Relaxed crystal structures

NiFeTe (R3m), relaxed in r2SCAN:
{"group": "R3m", "cell": {"a": 4.025, "c": 10.855}, "sites": [["Ni", "3a", 0, 0, 0], ["Fe", "3a", 0, 0, 0.2451], ["Te", "3a", 0, 0, 0.7624]]}

Fe3Ni4Sb4 (P-43m), relaxed in r2SCAN:
{"group": "P-43m", "cell": {"a": 5.798}, "sites": [["Fe", "3c", 0, 0.5, 0.5], ["Sb", "1b", 0.5, 0.5, 0.5], ["Sb", "3d", 0.5, 0, 0], ["Ni", "4e", 0.2571, 0.2571, 0.2571]]}

Fe7Ni8Ge8 (F-43m), relaxed in r2SCAN:
{"group": "F-43m", "cell": {"a": 11}, "sites": [["Fe", "4b", 0.5, 0.5, 0.5], ["Fe", "24g", -0.0006, 0.25, 0.25], ["Ge", "24f", 0.2442, 0, 0], ["Ge", "4c", 0.25, 0.25, 0.25], ["Ge", "4d", 0.75, 0.75, 0.75], ["Ni", "16e", 0.1284, 0.1284, 0.1284], ["Ni", "16e", 0.6242, 0.6242, 0.6242]]}

Fe7Ni8Si8 (F-43m), relaxed in r2SCAN:
{"group": "F-43m", "cell": {"a": 10.785}, "sites": [["Fe", "4b", 0.5, 0.5, 0.5], ["Fe", "24g", -0.0006, 0.25, 0.25], ["Si", "24f", 0.2451, 0, 0], ["Si", "4c", 0.25, 0.25, 0.25], ["Si", "4d", 0.75, 0.75, 0.75], ["Ni", "16e", 0.1276, 0.1276, 0.1276], ["Ni", "16e", 0.6244, 0.6244, 0.6244]]}

FeNiGa (F-43m), relaxed in r2SCAN:
{"group": "F-43m", "cell": {"a": 5.517}, "sites": [["Ga", "4a", 0, 0, 0], ["Fe", "4b", 0.5, 0.5, 0.5], ["Ni", "4c", 0.25, 0.25, 0.25]]}

FeNiIn (F-43m), relaxed in r2SCAN:
{"group": "F-43m", "cell": {"a": 5.81}, "sites": [["In", "4a", 0, 0, 0], ["Fe", "4b", 0.5, 0.5, 0.5], ["Ni", "4c", 0.25, 0.25, 0.25]]}
